Relaxed crystal structures

La4Cu2O (I4/mmm), relaxed in r2SCAN+rVV10:
{"group": "I4/mmm", "cell": {"a": 4.966, "c": 14.282}, "sites": [["La", "4c", 0, 0.5, 0], ["La", "4e", 0, 0, 0.1899], ["Cu", "4e", 0, 0, 0.3812], ["O", "2a", 0, 0, 0]]}

La3GaO (Pm-3m), relaxed in r2SCAN+rVV10:
{"group": "Pm-3m", "cell": {"a": 4.986}, "sites": [["La", "3c", 0, 0.5, 0.5], ["Ga", "1a", 0, 0, 0], ["O", "1b", 0.5, 0.5, 0.5]]}

BaLaO (P4/nmm), relaxed in r2SCAN+rVV10:
{"group": "P4/nmm", "origin": 2, "cell": {"a": 4.183, "c": 13.168}, "sites": [["Ba", "2c", 0.25, 0.25, 0.3641], ["La", "2c", 0.25, 0.25, 0.9132], ["O", "2a", 0.75, 0.25, 0]]}

La7Pb3O2 (Cmmm), relaxed in r2SCAN+rVV10:
{"group": "Cmmm", "cell": {"a": 5.104, "b": 25.734, "c": 4.918}, "sites": [["La", "2a", 0, 0, 0], ["La", "4i", 0, 0.2033, 0], ["La", "4i", 0, 0.3989, 0], ["La", "4j", 0, 0.0949, 0.5], ["Pb", "2c", 0.5, 0, 0.5], ["Pb", "4j", 0, 0.308, 0.5], ["O", "4i", 0, 0.102, 0]]}

La4Cu2O (C2/m), relaxed in r2SCAN+rVV10:
{"group": "C2/m", "cell": {"a": 12.831, "b": 3.876, "c": 8.317, "beta": 125.15}, "sites": [["La", "4i", 0.6528, 0, 0.0659], ["La", "4i", 0.9141, 0, 0.6315], ["Cu", "4i", 0.6187, 0, 0.6667], ["O", "2a", 0, 0, 0]]}
